Relaxed structures from a DFT study of B on Si's site at the Si core of the basal 30° Shockley partial in SiC (P63mc)

They can include metastable forms and reference structures, such as a clean host or a free molecule. Learned potentials proposed many of the starting structures, and made any amorphous part.

The defect in the dipole's cell (BC448Si447, net moment 1 μB), relaxed in r2SCAN:
896
Lattice="19.1785 -20.1684 -0.681 18.2296 20.1684 0.7312 0 0 12.3107" pbc="T T T"
C 20.724 -0.308 0.017
Si 11.87 0.265 0.048
Si 17.151 0.312 0.035
Si 20.828 -2.196 0.137
C 15.4 -0.33 0.09
C 17.266 -17.957 0.188
Si 20.832 -17.332 0.192
C 20.886 -15.442 0.247
C 20.901 -5.349 0.244
Si 19.11 -4.727 0.231
C 19.06 -2.831 0.162
C 24.465 -2.769 0.189
Si 15.495 -2.219 0.196
Si 26.255 -2.089 0.208
C 15.551 -15.435 0.283
Si 19.112 -14.809 0.257
C 19.14 -12.913 0.29
C 24.501 -12.926 0.313
Si 15.584 -12.289 0.324
Si 20.925 -12.289 0.291
C 15.592 -10.405 0.325
C 20.933 -10.397 0.303
Si 17.369 -9.772 0.302
Si 22.715 -9.76 0.324
C 17.363 -7.879 0.286
C 22.708 -7.858 0.318
Si 15.583 -7.262 0.3
Si 20.921 -7.241 0.285
C 15.564 -5.376 0.273
Si 13.784 -4.757 0.313
Si 24.488 -4.678 0.279
C 13.745 -2.863 0.277
Si 10.251 -2.319 0.338
C 13.805 -12.906 0.364
C 10.257 -10.396 0.428
C 26.288 -10.402 0.384
Si 12.036 -9.778 0.376
Si 28.071 -9.767 0.45
C 12.033 -7.895 0.357
Si 10.253 -7.287 0.418
Si 26.286 -7.209 0.392
C 10.25 -5.415 0.422
C 26.285 -5.298 0.36
C 28.067 -7.854 0.475
Si 8.479 -4.786 0.496
Si 29.889 -4.688 0.534
C 8.487 -2.907 0.535
C 31.668 -5.345 0.592
C 29.926 -2.785 0.589
Si 4.997 -2.222 0.649
Si 8.667 0.248 0.592
C 3.218 -2.845 0.663
Si 31.738 -2.184 0.68
C 5.071 -0.327 0.747
C 31.833 -0.29 0.821
Si 3.322 0.312 0.775
Si 35.412 0.321 0.832
Si 30.076 0.364 0.864
C 3.423 2.203 0.871
Si 7.05 2.787 0.937
C 8.848 2.115 0.989
C 30.202 2.245 1.022
Si 33.736 2.845 0.957
C 7.09 4.685 0.995
Si 5.303 5.338 0.963
Si 7.112 7.861 1.04
Si 28.472 2.924 1.121
Si 10.699 5.297 1.122
Si 32.016 5.373 1.067
C 10.691 7.212 1.123
C 28.481 4.794 1.159
Si 26.711 5.409 1.242
C 26.709 7.289 1.234
Si 12.473 7.854 1.206
Si 28.486 7.899 1.173
C 12.465 9.755 1.215
Si 24.927 10.396 1.228
C 24.929 12.278 1.224
Si 12.47 12.927 1.246
C 24.995 2.261 1.326
C 12.499 4.684 1.259
C 23.184 4.753 1.327
Si 16.079 5.35 1.329
Si 21.406 5.373 1.345
C 16.054 7.246 1.284
C 21.385 7.264 1.311
Si 17.829 7.876 1.305
Si 23.156 7.893 1.285
C 17.818 9.766 1.292
C 23.151 9.773 1.266
Si 14.248 10.391 1.261
Si 19.597 10.399 1.293
C 14.251 12.293 1.28
C 19.603 12.293 1.299
Si 17.827 12.916 1.307
Si 23.159 12.908 1.27
C 17.851 14.805 1.337
C 23.173 14.791 1.3
Si 16.078 15.439 1.335
Si 21.409 15.431 1.335
Si 25.121 0.375 1.428
C 14.343 2.189 1.425
C 19.711 2.216 1.432
Si 12.526 2.786 1.355
Si 17.922 2.837 1.43
Si 23.224 2.867 1.378
C 17.868 4.726 1.361
C 16.127 17.335 1.395
Si 17.918 17.964 1.413
C 23.381 -0.289 1.528
Si 19.816 0.322 1.539
C 17.995 19.859 1.491
C 18.067 -0.321 1.578
Si 14.456 0.298 1.603
C 19.928 -17.959 1.717
Si 18.163 -17.329 1.735
C 16.398 -2.846 1.734
C 21.743 -2.816 1.697
Si 18.156 -2.209 1.688
Si 23.518 -2.173 1.691
C 12.666 -0.352 1.696
C 18.213 -15.439 1.791
Si 16.445 -14.806 1.822
Si 21.791 -14.815 1.795
C 21.818 -12.915 1.827
Si 18.251 -12.29 1.834
Si 23.606 -12.293 1.85
C 18.26 -10.401 1.84
Si 20.039 -9.766 1.838
C 14.695 -7.882 1.848
C 20.032 -7.87 1.825
Si 18.249 -7.252 1.817
C 18.228 -5.364 1.782
C 23.588 -5.326 1.817
Si 16.444 -4.739 1.794
Si 21.789 -4.713 1.776
C 27.21 -2.726 1.825
Si 12.831 -2.235 1.809
C 16.47 -12.913 1.854
Si 12.921 -12.28 1.913
C 12.927 -10.402 1.907
C 23.61 -10.395 1.868
Si 14.702 -9.773 1.867
Si 25.394 -9.759 1.913
C 25.389 -7.846 1.92
Si 12.914 -7.268 1.884
Si 23.601 -7.225 1.86
C 12.895 -5.38 1.868
Si 11.115 -4.759 1.944
Si 27.192 -4.655 1.904
Si 9.365 -9.778 1.975
C 9.363 -7.901 1.963
Si 7.59 -7.278 2.022
Si 28.966 -7.221 2.031
C 7.598 -5.402 2.045
C 28.976 -5.314 2.046
C 11.069 -2.833 1.951
Si 5.838 -4.751 2.104
Si 7.665 -2.26 2.117
Si 29.037 -2.161 2.131
Si 32.577 -4.718 2.154
C 5.875 -2.856 2.162
C 32.623 -2.82 2.218
Si 2.345 -2.209 2.213
C 7.825 -0.367 2.195
Si 34.423 -2.199 2.259
C 2.415 -0.313 2.291
Si 0.661 0.319 2.312
Si 6.024 0.287 2.276
C 29.219 -0.282 2.412
C 34.503 -0.304 2.355
Si 32.738 0.331 2.384
C 6.124 2.175 2.443
Si 4.342 2.82 2.428
Si 27.602 0.547 2.46
C 32.839 2.22 2.49
C 4.393 4.713 2.486
Si 9.782 2.727 2.62
Si 31.088 2.862 2.558
C 9.792 4.646 2.625
C 31.123 4.749 2.612
Si 8.001 5.31 2.558
C 8.008 7.222 2.584
C 27.604 2.355 2.7
Si 29.365 5.404 2.687
C 29.374 7.285 2.701
Si 9.793 7.85 2.652
C 9.788 9.756 2.679
Si 11.57 10.394 2.744
Si 25.839 2.923 2.832
C 25.826 4.791 2.804
Si 13.397 5.329 2.8
Si 24.053 5.397 2.849
C 13.376 7.231 2.76
C 24.044 7.281 2.824
Si 15.155 7.867 2.811
Si 20.495 7.885 2.848
Si 25.818 7.9 2.778
C 15.144 9.76 2.806
C 20.486 9.77 2.83
C 25.816 9.774 2.759
Si 16.925 10.395 2.829
Si 22.263 10.401 2.81
C 11.569 12.302 2.77
C 16.931 12.292 2.841
C 22.268 12.29 2.811
Si 15.151 12.917 2.828
Si 20.495 12.915 2.838
C 11.609 2.135 2.897
C 22.359 2.231 2.936
C 15.193 4.714 2.869
C 20.529 4.736 2.897
Si 18.747 5.361 2.893
C 18.722 7.255 2.852
C 15.175 14.81 2.858
C 20.515 14.802 2.869
Si 18.747 15.436 2.885
C 18.792 17.33 2.942
C 26.048 -0.256 3.018
Si 22.462 0.338 3.048
C 17.042 2.206 2.979
Si 15.242 2.824 2.953
Si 20.579 2.848 2.957
C 15.409 -0.334 3.134
C 20.713 -0.31 3.095
Si 17.156 0.31 3.092
C 19.057 -2.832 3.241
Si 20.823 -2.198 3.215
C 17.264 -17.957 3.264
Si 20.833 -17.333 3.268
C 20.886 -15.442 3.324
Si 19.112 -14.809 3.335
C 15.565 -5.376 3.347
C 20.9 -5.351 3.322
Si 19.108 -4.728 3.309
C 13.746 -2.867 3.334
C 24.451 -2.787 3.267
Si 15.496 -2.223 3.26
Si 26.237 -2.131 3.291
Si 11.795 0.255 3.297
C 15.55 -15.435 3.359
C 13.805 -12.905 3.441
C 19.14 -12.913 3.367
C 24.499 -12.923 3.391
Si 15.584 -12.289 3.4
Si 20.925 -12.289 3.368
C 15.592 -10.405 3.4
C 20.932 -10.397 3.38
Si 17.369 -9.772 3.379
Si 22.715 -9.761 3.401
C 12.034 -7.895 3.434
C 17.363 -7.879 3.361
C 22.708 -7.859 3.394
Si 15.584 -7.262 3.377
Si 20.92 -7.242 3.362
C 26.284 -5.3 3.436
Si 13.785 -4.759 3.385
Si 24.481 -4.689 3.357
C 10.257 -10.394 3.505
C 26.288 -10.402 3.461
Si 12.037 -9.777 3.452
Si 28.071 -9.767 3.527
Si 10.253 -7.289 3.486
Si 26.286 -7.211 3.469
C 10.249 -5.417 3.493
C 28.068 -7.854 3.552
Si 8.477 -4.792 3.584
Si 29.891 -4.696 3.62
C 8.475 -2.918 3.646
Si 10.23 -2.317 3.598
C 31.67 -5.347 3.67
C 3.218 -2.844 3.735
C 29.929 -2.794 3.683
Si 4.998 -2.222 3.718
Si 31.741 -2.186 3.765
C 5.08 -0.327 3.791
Si 3.325 0.312 3.832
Si 8.594 0.262 3.841
C 31.838 -0.291 3.916
Si 35.411 0.322 3.907
C 3.425 2.202 3.946
Si 30.084 0.36 3.987
Si 7.035 2.803 4.022
Si 33.734 2.845 4.033
Si 5.299 5.344 4.041
C 8.812 2.139 4.085
C 30.197 2.242 4.101
C 7.082 4.696 4.074
Si 32.015 5.373 4.144
Si 7.111 7.861 4.117
C 10.219 -0.507 4.16
Si 28.47 2.927 4.229
C 28.482 4.798 4.243
Si 10.701 5.297 4.197
C 10.691 7.212 4.2
Si 28.487 7.901 4.25
C 12.505 4.688 4.33
Si 26.71 5.415 4.323
C 26.709 7.293 4.312
Si 12.474 7.853 4.283
C 12.465 9.754 4.293
C 23.15 9.776 4.344
Si 14.249 10.391 4.339
Si 24.927 10.398 4.305
C 24.93 12.28 4.3
Si 12.471 12.925 4.323
Si 23.159 12.908 4.345
C 24.995 2.261 4.398
Si 12.54 2.796 4.427
C 17.866 4.725 4.439
C 23.182 4.754 4.404
Si 16.078 5.348 4.408
Si 21.405 5.374 4.423
C 16.053 7.245 4.362
C 21.384 7.265 4.389
Si 17.829 7.876 4.383
Si 23.154 7.897 4.364
C 17.818 9.766 4.37
Si 19.597 10.399 4.371
C 14.252 12.293 4.358
C 19.603 12.293 4.377
Si 17.827 12.916 4.385
C 17.85 14.806 4.415
C 23.174 14.792 4.373
Si 16.078 15.439 4.412
Si 21.409 15.431 4.411
Si 25.103 0.37 4.518
C 14.36 2.191 4.497
C 19.708 2.215 4.512
Si 17.919 2.835 4.509
Si 23.222 2.867 4.454
C 16.127 17.335 4.471
Si 17.918 17.964 4.49
C 23.362 -0.29 4.597
Si 19.806 0.32 4.618
C 17.994 19.859 4.569
C 18.049 -0.32 4.658
Si 14.541 0.297 4.665
C 19.929 -17.96 4.794
Si 18.163 -17.331 4.812
C 16.387 -2.842 4.813
C 21.737 -2.82 4.773
Si 18.148 -2.209 4.766
Si 23.507 -2.175 4.767
C 12.851 -0.367 4.753
C 18.213 -15.44 4.868
Si 16.443 -14.807 4.899
Si 21.788 -14.811 4.874
C 16.469 -12.913 4.931
C 21.817 -12.913 4.905
Si 18.251 -12.29 4.911
Si 23.606 -12.293 4.928
C 18.259 -10.401 4.917
C 23.61 -10.395 4.947
Si 14.707 -9.778 4.945
Si 20.039 -9.767 4.916
C 14.706 -7.895 4.925
C 20.031 -7.871 4.903
Si 18.247 -7.252 4.895
Si 23.599 -7.23 4.938
C 12.929 -5.42 4.945
C 18.225 -5.363 4.86
C 23.584 -5.334 4.895
Si 16.439 -4.738 4.872
Si 21.786 -4.716 4.854
C 27.196 -2.734 4.902
Si 12.876 -2.262 4.883
Si 12.923 -12.277 4.991
C 12.928 -10.399 4.984
Si 25.394 -9.759 4.991
C 9.366 -7.894 5.041
C 25.389 -7.847 4.997
Si 12.931 -7.288 4.962
Si 11.155 -4.839 5.019
Si 27.188 -4.66 4.984
C 11.169 -3.009 5.021
Si 9.367 -9.774 5.054
Si 7.589 -7.28 5.102
Si 28.966 -7.224 5.11
C 7.59 -5.407 5.125
C 28.974 -5.319 5.126
Si 5.828 -4.757 5.183
Si 32.58 -4.721 5.232
C 5.843 -2.87 5.242
Si 7.602 -2.252 5.199
Si 29.019 -2.148 5.218
C 32.631 -2.825 5.296
Si 2.351 -2.209 5.291
Si 34.428 -2.2 5.337
C 7.614 -0.358 5.295
C 2.432 -0.313 5.367
C 34.516 -0.305 5.432
Si 0.668 0.317 5.389
Si 5.927 0.303 5.367
C 29.155 -0.261 5.502
Si 32.761 0.332 5.461
C 6.1 2.189 5.524
Si 4.332 2.832 5.508
C 32.842 2.22 5.567
Si 31.091 2.863 5.636
C 4.387 4.721 5.564
Si 8.003 5.311 5.635
Si 9.8 2.74 5.687
C 9.798 4.653 5.702
C 31.124 4.75 5.689
C 8.008 7.223 5.662
Si 9.794 7.849 5.73
C 27.588 2.372 5.778
Si 29.369 5.417 5.764
C 13.375 7.229 5.839
C 29.376 7.292 5.778
C 9.788 9.756 5.756
C 25.817 9.778 5.837
Si 11.57 10.393 5.822
C 11.57 12.301 5.848
C 10.246 -0.515 5.901
Si 25.836 2.929 5.907
C 25.821 4.797 5.881
Si 13.395 5.326 5.881
Si 24.051 5.401 5.927
C 18.723 7.255 5.929
C 24.042 7.284 5.901
Si 15.155 7.866 5.889
Si 20.495 7.885 5.926
Si 25.818 7.903 5.856
C 15.144 9.759 5.884
C 20.487 9.771 5.908
Si 16.926 10.394 5.906
Si 22.263 10.402 5.888
C 16.931 12.291 5.919
C 22.268 12.292 5.889
Si 15.152 12.916 5.906
Si 20.495 12.915 5.916
C 15.177 14.809 5.936
C 20.517 14.803 5.946
C 11.64 2.154 5.957
C 22.362 2.23 6.015
Si 15.239 2.823 6.034
Si 20.581 2.847 6.036
C 15.192 4.713 5.95
C 20.53 4.736 5.975
Si 18.748 5.361 5.97
Si 18.748 15.437 5.963
C 18.794 17.332 6.019
C 25.947 -0.286 6.058
Si 22.46 0.335 6.125
Si 27.587 0.554 6.141
C 17.04 2.206 6.062
C 15.402 -0.33 6.246
C 20.712 -0.312 6.173
Si 11.871 0.265 6.204
Si 17.154 0.311 6.191
C 17.264 -17.958 6.342
Si 20.832 -17.333 6.347
C 19.055 -2.833 6.317
C 24.433 -2.801 6.344
Si 20.821 -2.2 6.293
C 15.549 -15.436 6.438
C 20.885 -15.442 6.402
Si 19.111 -14.809 6.413
C 19.14 -12.914 6.445
Si 20.925 -12.289 6.446
C 17.363 -7.879 6.441
Si 20.92 -7.243 6.44
C 15.565 -5.376 6.429
C 20.899 -5.353 6.4
Si 19.108 -4.728 6.387
Si 24.474 -4.697 6.436
C 13.745 -2.863 6.433
Si 15.496 -2.219 6.351
Si 26.208 -2.14 6.358
C 13.804 -12.906 6.519
C 24.501 -12.926 6.469
Si 15.583 -12.289 6.48
C 15.592 -10.405 6.481
C 20.932 -10.397 6.458
C 26.288 -10.403 6.539
Si 12.037 -9.777 6.532
Si 17.369 -9.772 6.458
Si 22.714 -9.762 6.479
C 12.034 -7.895 6.513
C 22.707 -7.86 6.474
Si 15.583 -7.261 6.455
Si 26.285 -7.212 6.548
C 26.281 -5.3 6.515
Si 13.784 -4.757 6.468
Si 10.251 -2.319 6.493
C 10.258 -10.395 6.584
Si 28.071 -9.767 6.605
C 28.068 -7.854 6.631
Si 10.254 -7.288 6.574
C 10.25 -5.415 6.577
C 31.672 -5.348 6.748
Si 8.479 -4.786 6.651
Si 29.894 -4.697 6.696
C 8.487 -2.907 6.69
Si 8.667 0.248 6.747
C 3.217 -2.845 6.819
C 29.936 -2.799 6.754
Si 4.996 -2.222 6.804
Si 31.749 -2.191 6.84
C 5.07 -0.327 6.902
Si 3.321 0.312 6.93
C 31.873 -0.297 6.984
Si 35.41 0.321 6.988
C 3.422 2.203 7.026
Si 30.138 0.345 7.059
C 8.848 2.115 7.144
Si 7.049 2.788 7.092
Si 33.734 2.843 7.113
Si 5.303 5.339 7.118
C 30.199 2.241 7.176
C 7.09 4.685 7.15
Si 32.014 5.372 7.224
Si 7.112 7.861 7.195
Si 28.478 2.968 7.301
C 28.488 4.823 7.32
Si 10.699 5.297 7.278
C 10.691 7.212 7.279
Si 28.487 7.899 7.331
C 12.499 4.684 7.415
Si 26.709 5.418 7.4
C 16.054 7.246 7.44
C 26.708 7.295 7.389
Si 12.473 7.854 7.361
Si 23.155 7.896 7.442
C 12.465 9.754 7.37
C 17.818 9.766 7.448
C 23.15 9.775 7.423
Si 14.249 10.391 7.416
Si 19.597 10.399 7.448
Si 24.927 10.397 7.385
C 14.253 12.292 7.435
C 24.929 12.279 7.379
Si 12.472 12.925 7.401
Si 23.159 12.908 7.425
C 25.001 2.251 7.478
Si 12.526 2.786 7.511
Si 23.227 2.864 7.535
C 17.868 4.726 7.517
C 23.184 4.752 7.482
Si 16.08 5.35 7.485
Si 21.406 5.372 7.502
C 21.385 7.264 7.467
Si 17.829 7.876 7.461
C 19.603 12.293 7.455
Si 17.827 12.916 7.462
C 17.85 14.806 7.492
C 23.173 14.791 7.455
Si 16.078 15.439 7.491
Si 21.409 15.431 7.491
Si 25.078 0.352 7.608
C 14.344 2.189 7.58
C 19.712 2.216 7.59
Si 17.923 2.837 7.587
C 16.127 17.335 7.551
Si 17.917 17.964 7.569
C 17.994 19.859 7.647
C 18.069 -0.321 7.737
C 23.349 -0.298 7.692
Si 19.819 0.321 7.7
Si 18.156 -2.21 7.845
Si 23.504 -2.182 7.85
Si 14.457 0.298 7.758
C 19.927 -17.959 7.872
Si 18.162 -17.33 7.891
C 18.213 -15.44 7.946
C 18.228 -5.364 7.938
Si 16.444 -4.739 7.95
Si 21.784 -4.717 7.933
C 16.398 -2.846 7.89
C 21.733 -2.822 7.854
C 12.666 -0.352 7.851
Si 16.444 -14.806 7.977
Si 21.791 -14.815 7.951
C 16.47 -12.914 8.009
C 21.818 -12.916 7.983
Si 18.251 -12.29 7.989
Si 23.606 -12.293 8.005
C 18.26 -10.401 7.995
C 23.61 -10.395 8.024
Si 14.702 -9.773 8.023
Si 20.039 -9.767 7.994
C 14.695 -7.882 8.003
C 20.032 -7.87 7.982
Si 12.914 -7.268 8.04
Si 18.249 -7.252 7.973
Si 23.599 -7.229 8.017
C 12.896 -5.381 8.024
C 23.583 -5.334 7.977
C 27.205 -2.722 7.973
Si 12.831 -2.235 7.964
Si 12.921 -12.28 8.07
C 12.927 -10.402 8.062
Si 9.365 -9.778 8.132
Si 25.394 -9.759 8.069
C 9.363 -7.902 8.118
C 25.389 -7.848 8.076
Si 11.115 -4.759 8.1
Si 27.191 -4.654 8.06
C 11.069 -2.833 8.107
Si 7.59 -7.278 8.178
Si 28.966 -7.221 8.188
C 7.598 -5.402 8.2
C 28.975 -5.315 8.205
Si 5.838 -4.751 8.26
Si 32.578 -4.72 8.312
C 5.875 -2.856 8.317
Si 7.665 -2.259 8.272
Si 29.049 -2.157 8.296
C 32.625 -2.822 8.379
Si 2.345 -2.209 8.368
Si 34.425 -2.2 8.418
C 7.825 -0.367 8.35
C 2.415 -0.313 8.446
Si 6.023 0.287 8.431
C 34.509 -0.306 8.518
Si 0.661 0.319 8.468
Si 27.636 0.547 8.505
C 29.272 -0.292 8.602
Si 32.748 0.329 8.556
C 6.124 2.175 8.598
C 32.841 2.218 8.648
Si 4.342 2.82 8.583
C 4.393 4.713 8.641
Si 31.089 2.859 8.72
Si 8.001 5.31 8.714
C 8.008 7.222 8.739
Si 9.782 2.727 8.775
C 9.792 4.646 8.781
C 31.123 4.747 8.769
Si 9.793 7.85 8.808
C 9.787 9.756 8.834
C 27.622 2.362 8.864
Si 29.365 5.404 8.857
C 13.376 7.231 8.916
C 29.374 7.285 8.863
Si 25.819 7.899 8.936
C 25.816 9.774 8.916
Si 11.57 10.394 8.9
C 11.569 12.302 8.925
Si 25.857 2.917 8.987
C 15.193 4.713 9.025
C 25.829 4.789 8.956
Si 13.397 5.329 8.956
Si 18.749 5.36 9.049
Si 24.057 5.395 9.004
C 18.723 7.255 9.007
C 24.044 7.28 8.978
Si 15.155 7.866 8.967
Si 20.495 7.884 9.004
C 15.144 9.76 8.962
C 20.487 9.77 8.986
Si 16.926 10.395 8.984
Si 22.263 10.401 8.967
C 16.931 12.292 8.997
C 22.268 12.29 8.967
Si 15.151 12.917 8.984
Si 20.495 12.915 8.994
C 15.175 14.809 9.014
C 20.515 14.802 9.024
Si 18.747 15.436 9.041
C 11.609 2.135 9.053
C 17.042 2.206 9.135
C 22.366 2.229 9.095
Si 15.242 2.824 9.108
Si 20.584 2.846 9.115
C 20.531 4.735 9.053
C 18.791 17.33 9.097
C 26.066 -0.248 9.156
Si 17.157 0.311 9.249
Si 22.474 0.337 9.221
C 15.409 -0.334 9.29
C 20.721 -0.31 9.262
C 17.266 -17.957 9.421
Si 20.833 -17.333 9.423
C 19.058 -2.832 9.399
C 24.452 -2.786 9.418
Si 15.496 -2.223 9.416
Si 20.825 -2.198 9.375
Si 26.238 -2.118 9.44
C 15.551 -15.435 9.516
C 20.886 -15.442 9.479
Si 19.112 -14.809 9.49
C 19.14 -12.913 9.522
C 24.499 -12.923 9.546
Si 20.925 -12.289 9.523
C 20.933 -10.397 9.536
Si 17.369 -9.772 9.535
C 17.363 -7.879 9.517
Si 15.584 -7.262 9.533
Si 20.92 -7.242 9.52
C 15.565 -5.376 9.503
C 20.9 -5.351 9.48
Si 13.785 -4.759 9.541
Si 19.109 -4.727 9.466
Si 24.482 -4.687 9.512
C 13.746 -2.867 9.489
Si 11.794 0.255 9.452
C 13.806 -12.906 9.597
Si 15.584 -12.289 9.556
C 15.592 -10.405 9.555
C 26.288 -10.402 9.617
Si 12.036 -9.778 9.608
Si 22.715 -9.761 9.558
C 12.034 -7.895 9.59
C 22.708 -7.859 9.553
Si 10.253 -7.289 9.642
Si 26.286 -7.21 9.624
C 10.248 -5.418 9.648
C 26.283 -5.298 9.59
C 10.257 -10.395 9.662
Si 28.071 -9.767 9.683
C 28.067 -7.854 9.708
Si 8.477 -4.792 9.74
C 31.668 -5.346 9.827
Si 29.889 -4.691 9.782
C 8.475 -2.918 9.801
Si 10.23 -2.317 9.753
C 3.218 -2.844 9.89
C 29.925 -2.791 9.85
Si 4.998 -2.222 9.873
Si 31.737 -2.184 9.927
C 5.08 -0.327 9.946
Si 3.325 0.312 9.987
Si 8.594 0.262 9.996
C 31.837 -0.292 10.09
Si 35.414 0.321 10.068
C 3.425 2.202 10.101
Si 30.071 0.357 10.172
C 8.812 2.139 10.241
Si 7.035 2.803 10.177
Si 33.736 2.845 10.191
C 7.082 4.696 10.23
Si 5.299 5.343 10.197
C 10.219 -0.507 10.315
C 30.206 2.24 10.262
Si 32.016 5.372 10.301
Si 7.111 7.861 10.273
Si 28.468 2.889 10.409
C 28.479 4.776 10.412
Si 10.701 5.297 10.352
C 10.691 7.212 10.355
Si 12.474 7.853 10.438
Si 28.486 7.899 10.409
C 12.465 9.754 10.448
C 12.504 4.688 10.486
Si 26.713 5.403 10.48
C 16.053 7.245 10.518
C 21.386 7.264 10.545
C 26.71 7.286 10.468
Si 17.829 7.876 10.539
Si 23.157 7.893 10.52
C 17.818 9.765 10.526
C 23.151 9.774 10.5
Si 14.248 10.391 10.494
Si 19.597 10.399 10.526
Si 24.928 10.397 10.462
C 14.252 12.293 10.513
C 19.603 12.292 10.532
C 24.929 12.28 10.456
Si 12.47 12.926 10.479
Si 17.827 12.916 10.54
Si 23.159 12.908 10.501
C 23.174 14.792 10.528
C 25.011 2.263 10.552
Si 12.539 2.796 10.582
Si 23.236 2.864 10.61
C 17.867 4.725 10.595
C 23.187 4.751 10.559
Si 16.078 5.348 10.563
Si 21.409 5.372 10.579
C 17.851 14.805 10.571
Si 16.079 15.439 10.569
Si 21.409 15.431 10.566
C 16.128 17.334 10.629
Si 17.918 17.964 10.647
Si 25.185 0.383 10.693
C 14.36 2.191 10.652
C 19.709 2.215 10.668
Si 17.92 2.835 10.665
C 17.996 19.859 10.727
C 18.051 -0.319 10.816
C 23.415 -0.282 10.77
Si 14.54 0.297 10.821
Si 19.809 0.321 10.778
C 19.93 -17.96 10.95
C 21.748 -2.813 10.931
Si 18.149 -2.208 10.923
Si 23.526 -2.167 10.926
C 12.85 -0.367 10.908
Si 18.164 -17.33 10.968
C 18.214 -15.44 11.024
Si 21.788 -14.811 11.029
C 18.225 -5.363 11.016
Si 16.439 -4.737 11.028
Si 21.791 -4.711 11.01
C 16.388 -2.842 10.969
Si 12.876 -2.262 11.038
Si 16.445 -14.806 11.055
C 16.47 -12.912 11.087
C 21.817 -12.913 11.061
Si 12.922 -12.279 11.146
Si 18.251 -12.29 11.067
Si 23.606 -12.293 11.084
C 12.928 -10.4 11.14
C 18.259 -10.401 11.073
C 23.61 -10.395 11.103
Si 14.707 -9.779 11.1
Si 20.039 -9.767 11.072
Si 25.394 -9.758 11.147
C 14.706 -7.895 11.081
C 20.031 -7.87 11.059
Si 12.931 -7.288 11.117
Si 18.247 -7.252 11.051
Si 23.601 -7.224 11.095
C 12.929 -5.42 11.101
C 23.59 -5.326 11.054
Si 27.188 -4.652 11.138
C 27.193 -2.731 11.051
Si 9.366 -9.774 11.209
C 9.365 -7.894 11.196
C 25.39 -7.845 11.153
Si 11.155 -4.839 11.174
C 11.169 -3.009 11.176
Si 7.588 -7.28 11.257
Si 28.965 -7.223 11.265
C 7.59 -5.407 11.281
C 28.971 -5.319 11.282
Si 5.828 -4.757 11.338
Si 32.58 -4.72 11.388
C 5.843 -2.87 11.397
Si 7.602 -2.252 11.354
Si 2.352 -2.209 11.446
Si 28.99 -2.107 11.373
C 32.63 -2.825 11.454
Si 34.426 -2.2 11.494
C 7.614 -0.358 11.45
C 2.434 -0.313 11.523
Si 0.67 0.317 11.545
Si 5.927 0.303 11.522
C 34.514 -0.306 11.592
Si 32.756 0.331 11.622
C 29.022 -0.198 11.667
C 6.1 2.189 11.679
C 32.845 2.221 11.725
Si 4.332 2.832 11.663
C 4.387 4.721 11.719
Si 9.8 2.74 11.842
Si 31.095 2.864 11.792
C 31.126 4.75 11.845
Si 8.003 5.311 11.791
C 8.008 7.223 11.817
C 9.797 4.653 11.857
Si 29.367 5.406 11.922
C 29.375 7.286 11.935
Si 9.793 7.85 11.885
C 9.787 9.756 11.912
C 27.595 2.214 11.952
C 25.835 4.772 12.038
Si 13.395 5.326 12.037
C 13.375 7.229 11.995
Si 15.154 7.866 12.044
Si 25.82 7.899 12.011
C 15.143 9.76 12.039
C 25.817 9.775 11.992
Si 11.569 10.394 11.978
Si 22.263 10.401 12.043
C 11.569 12.302 12.003
C 22.269 12.291 12.044
C 10.245 -0.515 12.056
B 27.608 0.58 12.078
C 11.639 2.154 12.112
Si 25.866 2.891 12.069
C 15.191 4.713 12.105
C 20.531 4.735 12.13
Si 18.749 5.361 12.125
Si 24.061 5.388 12.082
C 18.723 7.255 12.084
C 24.047 7.275 12.057
Si 20.496 7.884 12.081
C 20.487 9.77 12.063
Si 16.925 10.395 12.062
C 16.931 12.291 12.074
Si 15.151 12.917 12.062
Si 20.496 12.915 12.071
C 15.176 14.808 12.092
C 20.517 14.802 12.102
Si 18.749 15.437 12.118
C 17.039 2.206 12.216
C 22.366 2.231 12.168
Si 15.239 2.823 12.188
Si 20.584 2.847 12.19
C 18.795 17.332 12.175
C 26.157 -0.197 12.255
Si 22.479 0.338 12.28
